Relaxed structures from a DFT study of AlMe2Cl adsorbed on bare β-Mo2N(001)

They can include metastable forms and reference structures, such as a clean host or a free molecule. Learned potentials proposed many of the starting structures, and made any amorphous part.

A slab (AlC2ClH6Mo64N32), relaxed in r2SCAN+rVV10 with the first 48 atoms held:
106
Lattice="12.0144 0 0 0 12.0144 0 0 0 27" pbc="T T F"
Mo 3.004 0 5
Mo 9.011 0 5
Mo 0 3.004 5
Mo 6.007 3.004 5
Mo 3.004 6.007 5
Mo 9.011 6.007 5
Mo 0 9.011 5
Mo 6.007 9.011 5
N 4.505 1.502 5.111
N 10.513 1.502 5.111
N 1.502 4.505 5.111
N 7.509 4.505 5.111
N 4.505 7.509 5.111
N 10.513 7.509 5.111
N 1.502 10.513 5.111
N 7.509 10.513 5.111
Mo 0 0 5.221
Mo 6.007 0 5.221
Mo 3.004 3.004 5.221
Mo 9.011 3.004 5.221
Mo 0 6.007 5.221
Mo 6.007 6.007 5.221
Mo 3.004 9.011 5.221
Mo 9.011 9.011 5.221
Mo 1.502 1.502 6.975
Mo 7.509 1.502 6.975
Mo 4.505 4.505 6.975
Mo 10.513 4.505 6.975
Mo 1.502 7.509 6.975
Mo 7.509 7.509 6.975
Mo 4.505 10.513 6.975
Mo 10.513 10.513 6.975
N 3.004 0 7.085
N 9.011 0 7.085
N 0 3.004 7.085
N 6.007 3.004 7.085
N 3.004 6.007 7.085
N 9.011 6.007 7.085
N 0 9.011 7.085
N 6.007 9.011 7.085
Mo 4.505 1.502 7.196
Mo 10.513 1.502 7.196
Mo 1.502 4.505 7.196
Mo 7.509 4.505 7.196
Mo 4.505 7.509 7.196
Mo 10.513 7.509 7.196
Mo 1.502 10.513 7.196
Mo 7.509 10.513 7.196
N 1.502 1.501 9.088
N 7.506 1.492 9.067
N 4.514 4.514 9.079
N 10.511 4.505 9.088
N 1.511 7.518 9.08
N 7.514 7.511 9.051
N 4.508 10.518 9.051
N 10.504 10.509 9.067
Mo 3.003 3.014 9.188
Mo 9.007 2.994 9.19
Mo 0.01 6.006 9.188
Mo 6.029 6.032 9.175
Mo 3.029 9.033 9.177
Mo 8.987 8.996 9.157
Mo 5.993 11.991 9.156
Mo 12.005 12.011 9.189
Mo 9.042 0.031 9.29
Mo 6.007 3.002 9.299
Mo 12.011 3 9.31
Mo 2.987 5.991 9.297
Mo 9.008 6.012 9.316
Mo 5.998 9.002 9.304
Mo 12.013 9.011 9.299
Mo 3.009 12.011 9.317
Mo 4.514 1.514 10.961
Mo 10.526 1.515 10.958
Mo 1.5 4.504 10.967
Mo 7.504 4.498 10.962
Mo 4.476 7.479 10.974
Mo 10.525 7.518 10.961
Mo 1.494 10.508 10.963
Mo 7.558 10.562 11.011
Mo 1.523 1.483 11.072
Mo 7.543 1.564 11.053
Mo 4.457 4.453 11.065
Mo 10.495 4.526 11.072
Mo 1.45 7.461 11.065
Mo 7.421 7.525 11.124
Mo 4.52 10.422 11.125
Mo 10.574 10.547 11.053
N 5.991 0.063 11.253
N 5.973 5.947 11.301
N 2.942 8.976 11.303
N 9.074 8.995 11.255
N 0.015 0.023 11.391
N 2.972 2.99 11.39
N 9.034 3.019 11.391
N 12.001 5.975 11.39
Al 6.206 9.211 12.917
H 7.737 6.871 13.206
H 3.864 10.741 13.209
Cl 7.779 10.787 13.534
C 7.018 7.558 13.71
C 4.552 10.022 13.709
H 6.231 6.896 14.078
H 3.892 9.232 14.078
H 7.608 7.942 14.546
H 4.939 10.61 14.546

A slab (AlC2ClH6Mo64N32), relaxed in r2SCAN+rVV10 with the first 48 atoms held:
106
Lattice="12.0144 0 0 0 12.0144 0 0 0 27" pbc="T T F"
Mo 3.004 0 5
Mo 9.011 0 5
Mo 0 3.004 5
Mo 6.007 3.004 5
Mo 3.004 6.007 5
Mo 9.011 6.007 5
Mo 0 9.011 5
Mo 6.007 9.011 5
N 4.505 1.502 5.111
N 10.513 1.502 5.111
N 1.502 4.505 5.111
N 7.509 4.505 5.111
N 4.505 7.509 5.111
N 10.513 7.509 5.111
N 1.502 10.513 5.111
N 7.509 10.513 5.111
Mo 0 0 5.221
Mo 6.007 0 5.221
Mo 3.004 3.004 5.221
Mo 9.011 3.004 5.221
Mo 0 6.007 5.221
Mo 6.007 6.007 5.221
Mo 3.004 9.011 5.221
Mo 9.011 9.011 5.221
Mo 1.502 1.502 6.975
Mo 7.509 1.502 6.975
Mo 4.505 4.505 6.975
Mo 10.513 4.505 6.975
Mo 1.502 7.509 6.975
Mo 7.509 7.509 6.975
Mo 4.505 10.513 6.975
Mo 10.513 10.513 6.975
N 3.004 0 7.085
N 9.011 0 7.085
N 0 3.004 7.085
N 6.007 3.004 7.085
N 3.004 6.007 7.085
N 9.011 6.007 7.085
N 0 9.011 7.085
N 6.007 9.011 7.085
Mo 4.505 1.502 7.196
Mo 10.513 1.502 7.196
Mo 1.502 4.505 7.196
Mo 7.509 4.505 7.196
Mo 4.505 7.509 7.196
Mo 10.513 7.509 7.196
Mo 1.502 10.513 7.196
Mo 7.509 10.513 7.196
N 1.502 1.499 9.085
N 7.516 1.512 9.078
N 4.515 4.514 9.079
N 10.519 4.509 9.052
N 1.491 7.506 9.067
N 7.514 7.515 9.051
N 4.503 10.511 9.088
N 10.51 10.505 9.068
Mo 6.003 0.012 9.187
Mo 3.015 3.002 9.187
Mo 9.035 3.029 9.172
Mo 6.03 6.028 9.176
Mo 11.995 5.991 9.158
Mo 2.992 9.009 9.187
Mo 9.001 8.993 9.16
Mo 12.01 12.003 9.188
Mo 9.008 0 9.297
Mo 0.004 3.003 9.314
Mo 5.989 2.984 9.297
Mo 2.998 5.999 9.297
Mo 9.004 5.999 9.308
Mo 0.026 9.036 9.296
Mo 6.011 9.009 9.312
Mo 3.001 12.011 9.312
Mo 4.505 1.501 10.968
Mo 10.507 1.494 10.959
Mo 1.512 4.515 10.964
Mo 7.494 4.49 10.982
Mo 4.492 7.506 10.959
Mo 10.53 7.529 11.037
Mo 1.511 10.52 10.96
Mo 7.516 10.526 10.963
Mo 7.464 1.45 11.063
Mo 1.486 1.52 11.069
Mo 4.46 4.458 11.064
Mo 10.431 4.506 11.128
Mo 7.503 7.435 11.114
Mo 1.58 7.538 11.051
Mo 4.529 10.492 11.072
Mo 10.546 10.58 11.053
N 8.974 2.942 11.294
N 0.068 5.996 11.258
N 5.944 5.975 11.304
N 8.992 9.078 11.261
N 0.023 0.017 11.392
N 2.991 2.974 11.388
N 3.02 9.038 11.393
N 5.977 12.003 11.39
Al 9.23 6.279 12.867
H 6.854 7.661 13.241
C 10.675 7.73 13.422
H 11.764 7.699 13.413
H 10.337 8.754 13.589
C 7.587 6.993 13.748
Cl 10.239 4.485 13.754
H 6.975 6.172 14.13
H 10.432 7.194 14.357
H 7.936 7.611 14.581

A slab (AlC2ClH6Mo64N32), relaxed in r2SCAN+rVV10 with the first 48 atoms held:
106
Lattice="12.0144 0 0 0 12.0144 0 0 0 27" pbc="T T F"
Mo 3.004 0 5
Mo 9.011 0 5
Mo 0 3.004 5
Mo 6.007 3.004 5
Mo 3.004 6.007 5
Mo 9.011 6.007 5
Mo 0 9.011 5
Mo 6.007 9.011 5
N 4.505 1.502 5.111
N 10.513 1.502 5.111
N 1.502 4.505 5.111
N 7.509 4.505 5.111
N 4.505 7.509 5.111
N 10.513 7.509 5.111
N 1.502 10.513 5.111
N 7.509 10.513 5.111
Mo 0 0 5.221
Mo 6.007 0 5.221
Mo 3.004 3.004 5.221
Mo 9.011 3.004 5.221
Mo 0 6.007 5.221
Mo 6.007 6.007 5.221
Mo 3.004 9.011 5.221
Mo 9.011 9.011 5.221
Mo 1.502 1.502 6.975
Mo 7.509 1.502 6.975
Mo 4.505 4.505 6.975
Mo 10.513 4.505 6.975
Mo 1.502 7.509 6.975
Mo 7.509 7.509 6.975
Mo 4.505 10.513 6.975
Mo 10.513 10.513 6.975
N 3.004 0 7.085
N 9.011 0 7.085
N 0 3.004 7.085
N 6.007 3.004 7.085
N 3.004 6.007 7.085
N 9.011 6.007 7.085
N 0 9.011 7.085
N 6.007 9.011 7.085
Mo 4.505 1.502 7.196
Mo 10.513 1.502 7.196
Mo 1.502 4.505 7.196
Mo 7.509 4.505 7.196
Mo 4.505 7.509 7.196
Mo 10.513 7.509 7.196
Mo 1.502 10.513 7.196
Mo 7.509 10.513 7.196
N 1.492 1.494 9.079
N 7.503 1.499 9.051
N 4.505 4.508 9.085
N 10.505 4.495 9.077
N 1.503 7.51 9.088
N 7.511 7.517 9.068
N 4.516 10.516 9.067
N 10.508 10.507 9.051
Mo 6.027 0.017 9.162
Mo 2.992 3.005 9.187
Mo 8.987 2.979 9.169
Mo 0.003 5.995 9.187
Mo 6.011 6.018 9.188
Mo 3.015 9.012 9.187
Mo 9.021 9.03 9.161
Mo 11.992 11.994 9.174
Mo 3.009 0.008 9.297
Mo 9.017 0.008 9.308
Mo 0.018 3.023 9.297
Mo 6.003 3.004 9.313
Mo 3.007 6.011 9.312
Mo 9.013 6.006 9.297
Mo 5.981 8.986 9.296
Mo 12.011 9.013 9.311
Mo 4.495 1.493 10.965
Mo 10.526 1.516 10.982
Mo 1.503 4.507 10.968
Mo 7.515 4.512 10.959
Mo 4.497 7.502 10.96
Mo 10.506 7.496 10.963
Mo 1.514 10.516 10.959
Mo 7.492 10.491 11.038
Mo 1.547 1.55 11.064
Mo 7.586 1.497 11.128
Mo 4.522 4.488 11.069
Mo 10.559 4.557 11.063
Mo 7.477 7.441 11.053
Mo 1.479 7.53 11.072
Mo 4.428 10.486 11.052
Mo 10.518 10.586 11.114
N 0.063 0.032 11.302
N 5.939 0.01 11.263
N 9.046 3.062 11.289
N 9.03 8.944 11.262
N 3.017 3.034 11.388
N 0.031 6.019 11.39
N 5.985 5.99 11.392
N 2.988 8.985 11.393
Al 8.791 11.741 12.868
H 11.171 10.368 13.237
H 6.263 10.282 13.398
C 7.353 10.285 13.425
H 7.719 9.274 13.605
C 10.436 11.031 13.749
Cl 7.782 1.524 13.753
H 11.045 11.853 14.132
H 7.563 10.839 14.357
H 10.092 10.409 14.581

A slab (AlC2ClH6Mo64N32), relaxed in r2SCAN+rVV10 with the first 48 atoms held:
106
Lattice="12.0144 0 0 0 12.0144 0 0 0 27" pbc="T T F"
Mo 3.004 0 5
Mo 9.011 0 5
Mo 0 3.004 5
Mo 6.007 3.004 5
Mo 3.004 6.007 5
Mo 9.011 6.007 5
Mo 0 9.011 5
Mo 6.007 9.011 5
N 4.505 1.502 5.111
N 10.513 1.502 5.111
N 1.502 4.505 5.111
N 7.509 4.505 5.111
N 4.505 7.509 5.111
N 10.513 7.509 5.111
N 1.502 10.513 5.111
N 7.509 10.513 5.111
Mo 0 0 5.221
Mo 6.007 0 5.221
Mo 3.004 3.004 5.221
Mo 9.011 3.004 5.221
Mo 0 6.007 5.221
Mo 6.007 6.007 5.221
Mo 3.004 9.011 5.221
Mo 9.011 9.011 5.221
Mo 1.502 1.502 6.975
Mo 7.509 1.502 6.975
Mo 4.505 4.505 6.975
Mo 10.513 4.505 6.975
Mo 1.502 7.509 6.975
Mo 7.509 7.509 6.975
Mo 4.505 10.513 6.975
Mo 10.513 10.513 6.975
N 3.004 0 7.085
N 9.011 0 7.085
N 0 3.004 7.085
N 6.007 3.004 7.085
N 3.004 6.007 7.085
N 9.011 6.007 7.085
N 0 9.011 7.085
N 6.007 9.011 7.085
Mo 4.505 1.502 7.196
Mo 10.513 1.502 7.196
Mo 1.502 4.505 7.196
Mo 7.509 4.505 7.196
Mo 4.505 7.509 7.196
Mo 10.513 7.509 7.196
Mo 1.502 10.513 7.196
Mo 7.509 10.513 7.196
N 1.514 1.51 9.069
N 7.504 1.507 9.068
N 4.496 4.492 9.066
N 10.509 4.504 9.079
N 1.505 7.512 9.078
N 7.5 7.5 9.092
N 4.501 10.517 9.07
N 10.525 10.524 9.09
Mo 0.028 0.022 9.198
Mo 6.008 0 9.161
Mo 3.019 2.984 9.153
Mo 9.005 3.005 9.184
Mo 5.983 5.982 9.199
Mo 12.006 6.015 9.182
Mo 3.004 9.015 9.186
Mo 9.02 9.005 9.184
Mo 6.01 3.025 9.321
Mo 12.008 2.998 9.306
Mo 3.019 6.018 9.31
Mo 9.004 6.006 9.306
Mo 0.002 9.017 9.306
Mo 6.008 9.01 9.301
Mo 2.984 12.009 9.32
Mo 9.008 12.009 9.298
Mo 1.464 4.542 10.935
Mo 4.547 1.458 11.027
Mo 7.535 1.523 11.05
Mo 10.486 1.497 10.959
Mo 7.526 4.511 10.968
Mo 4.513 7.537 10.962
Mo 10.518 7.503 10.963
Mo 1.499 10.499 10.972
Mo 7.519 10.504 10.957
Mo 1.381 1.446 11.111
Mo 10.517 4.502 11.063
Mo 4.567 4.626 11.11
Mo 1.5 7.514 11.062
Mo 7.533 7.544 11.075
Mo 4.479 10.495 11.052
Mo 10.469 10.484 11.074
N 2.986 3.039 11.262
N 6.057 11.964 11.291
N 9.017 3.012 11.378
N 12.005 6.019 11.379
N 6.068 6.068 11.376
N 2.998 9.004 11.38
N 9.018 8.996 11.392
N 11.951 11.948 11.371
H 5.428 0.906 13.117
Al 3.138 2.644 13.109
H 0.654 1.448 13.24
C 4.606 1.411 13.633
Cl 3.88 4.678 13.696
C 1.37 2.084 13.801
H 0.769 2.943 14.109
H 4.083 0.621 14.182
H 5.12 2.063 14.351
H 1.589 1.482 14.691

A slab (AlC2ClH6Mo64N32), relaxed in rev-vdW-DF2 with the first 48 atoms held:
106
Lattice="12.0456 0 0 0 12.0456 0 0 0 27.0702" pbc="T T F"
Mo 3.012 0 5.013
Mo 9.034 0 5.013
Mo 0 3.012 5.013
Mo 6.023 3.012 5.013
Mo 3.012 6.023 5.013
Mo 9.034 6.023 5.013
Mo 0 9.034 5.013
Mo 6.023 9.034 5.013
N 4.517 1.506 5.124
N 10.54 1.506 5.124
N 1.506 4.517 5.124
N 7.529 4.517 5.124
N 4.517 7.529 5.124
N 10.54 7.529 5.124
N 1.506 10.54 5.124
N 7.529 10.54 5.124
Mo 0 0 5.235
Mo 6.023 0 5.235
Mo 3.012 3.012 5.235
Mo 9.034 3.012 5.235
Mo 0 6.023 5.235
Mo 6.023 6.023 5.235
Mo 3.012 9.034 5.235
Mo 9.034 9.034 5.235
Mo 1.506 1.506 6.993
Mo 7.529 1.506 6.993
Mo 4.517 4.517 6.993
Mo 10.54 4.517 6.993
Mo 1.506 7.529 6.993
Mo 7.529 7.529 6.993
Mo 4.517 10.54 6.993
Mo 10.54 10.54 6.993
N 3.012 0 7.103
N 9.034 0 7.103
N 0 3.012 7.103
N 6.023 3.012 7.103
N 3.012 6.023 7.103
N 9.034 6.023 7.103
N 0 9.034 7.103
N 6.023 9.034 7.103
Mo 4.517 1.506 7.215
Mo 10.54 1.506 7.215
Mo 1.506 4.517 7.215
Mo 7.529 4.517 7.215
Mo 4.517 7.529 7.215
Mo 10.54 7.529 7.215
Mo 1.506 10.54 7.215
Mo 7.529 10.54 7.215
N 1.506 1.504 9.112
N 7.526 1.498 9.095
N 4.523 4.522 9.103
N 10.538 4.517 9.112
N 1.511 7.534 9.103
N 7.532 7.53 9.08
N 4.519 10.543 9.08
N 10.533 10.538 9.095
Mo 3.01 3.019 9.209
Mo 9.032 3.006 9.21
Mo 0.008 6.021 9.209
Mo 6.04 6.041 9.198
Mo 9.014 9.021 9.19
Mo 3.03 9.052 9.198
Mo 6.01 12.025 9.19
Mo 12.041 12.044 9.21
Mo 9.058 0.024 9.309
Mo 6.022 3.01 9.32
Mo 12.042 3.008 9.329
Mo 3 6.011 9.316
Mo 9.031 6.029 9.335
Mo 6.016 9.027 9.322
Mo 12.044 9.034 9.319
Mo 3.018 12.042 9.335
Mo 4.52 1.52 11.003
Mo 10.55 1.516 10.998
Mo 1.505 4.516 11.008
Mo 7.527 4.508 11.001
Mo 4.49 7.502 11.008
Mo 10.555 7.531 11.003
Mo 1.497 10.538 11.001
Mo 7.578 10.59 11.048
Mo 1.52 1.492 11.103
Mo 7.556 1.56 11.087
Mo 4.478 4.477 11.096
Mo 10.526 4.531 11.103
Mo 1.465 7.489 11.096
Mo 10.594 10.568 11.087
Mo 7.455 7.545 11.157
Mo 4.533 10.465 11.157
N 6.008 0.059 11.293
N 5.995 5.971 11.325
N 2.959 9.006 11.325
N 9.094 9.019 11.293
N 0.01 0.019 11.407
N 2.985 3.004 11.404
N 9.053 3.022 11.406
N 12.038 5.996 11.404
Al 6.216 9.226 12.951
H 7.778 6.883 13.238
H 3.869 10.783 13.237
Cl 7.807 10.818 13.564
C 7.056 7.577 13.745
C 4.566 10.063 13.745
H 6.265 6.913 14.127
H 3.904 9.27 14.127
H 7.656 7.976 14.577
H 4.963 10.664 14.578

A slab (AlC2ClH6Mo64N32), relaxed in vdW-DF2 with the first 48 atoms held:
106
Lattice="12.3616 0 0 0 12.3616 0 0 0 27.7803" pbc="T T F"
Mo 3.091 0 5.144
Mo 9.271 0 5.144
Mo 0 3.091 5.144
Mo 6.181 3.091 5.144
Mo 3.091 6.181 5.144
Mo 9.271 6.181 5.144
Mo 0 9.271 5.144
Mo 6.181 9.271 5.144
N 4.635 1.545 5.259
N 10.817 1.545 5.259
N 1.545 4.635 5.259
N 7.726 4.635 5.259
N 4.635 7.726 5.259
N 10.817 7.726 5.259
N 1.545 10.817 5.259
N 7.726 10.817 5.259
Mo 0 0 5.372
Mo 6.181 0 5.372
Mo 3.091 3.091 5.372
Mo 9.271 3.091 5.372
Mo 0 6.181 5.372
Mo 6.181 6.181 5.372
Mo 3.091 9.271 5.372
Mo 9.271 9.271 5.372
Mo 1.545 1.545 7.177
Mo 7.726 1.545 7.177
Mo 4.635 4.635 7.177
Mo 10.817 4.635 7.177
Mo 1.545 7.726 7.177
Mo 7.726 7.726 7.177
Mo 4.635 10.817 7.177
Mo 10.817 10.817 7.177
N 3.091 0 7.29
N 9.271 0 7.29
N 0 3.091 7.29
N 6.181 3.091 7.29
N 3.091 6.181 7.29
N 9.271 6.181 7.29
N 0 9.271 7.29
N 6.181 9.271 7.29
Mo 4.635 1.545 7.404
Mo 10.817 1.545 7.404
Mo 1.545 4.635 7.404
Mo 7.726 4.635 7.404
Mo 4.635 7.726 7.404
Mo 10.817 7.726 7.404
Mo 1.545 10.817 7.404
Mo 7.726 10.817 7.404
N 7.721 1.533 9.346
N 7.735 7.729 9.334
N 4.638 10.826 9.334
N 10.805 10.81 9.345
N 1.544 1.541 9.37
N 4.647 4.645 9.36
N 10.813 4.635 9.37
N 1.556 7.737 9.36
Mo 9.246 9.261 9.433
Mo 6.171 12.336 9.433
Mo 3.09 3.096 9.46
Mo 9.264 3.083 9.462
Mo 0.006 6.181 9.46
Mo 6.205 6.206 9.457
Mo 3.115 9.296 9.457
Mo 12.354 12.355 9.462
Mo 9.308 0.036 9.597
Mo 6.18 3.088 9.607
Mo 12.359 3.089 9.621
Mo 3.062 6.151 9.603
Mo 9.268 6.185 9.629
Mo 6.168 9.259 9.593
Mo 12.36 9.269 9.607
Mo 3.095 12.359 9.629
Mo 4.654 1.549 11.31
Mo 10.832 1.56 11.306
Mo 1.544 4.633 11.315
Mo 7.717 4.633 11.309
Mo 4.598 7.689 11.307
Mo 10.821 7.743 11.31
Mo 1.542 10.808 11.31
Mo 1.571 1.529 11.415
Mo 7.785 1.618 11.392
Mo 4.58 4.575 11.406
Mo 10.799 4.662 11.415
Mo 1.485 7.669 11.406
Mo 7.766 10.855 11.364
Mo 10.89 10.875 11.392
Mo 7.604 7.748 11.456
Mo 4.657 10.694 11.456
N 6.167 0.065 11.575
N 6.135 6.114 11.64
N 3.022 9.225 11.64
N 9.337 9.256 11.573
N 0.024 0.032 11.723
N 3.058 3.075 11.721
N 9.302 3.114 11.722
N 12.347 6.147 11.721
Al 6.393 9.481 13.426
H 7.894 7.145 13.698
H 4.062 10.982 13.704
Cl 7.998 11.087 13.99
C 7.177 7.8 14.229
C 4.712 10.259 14.233
H 6.377 7.134 14.563
H 4.042 9.46 14.56
H 7.749 8.154 15.092
H 5.064 10.825 15.1
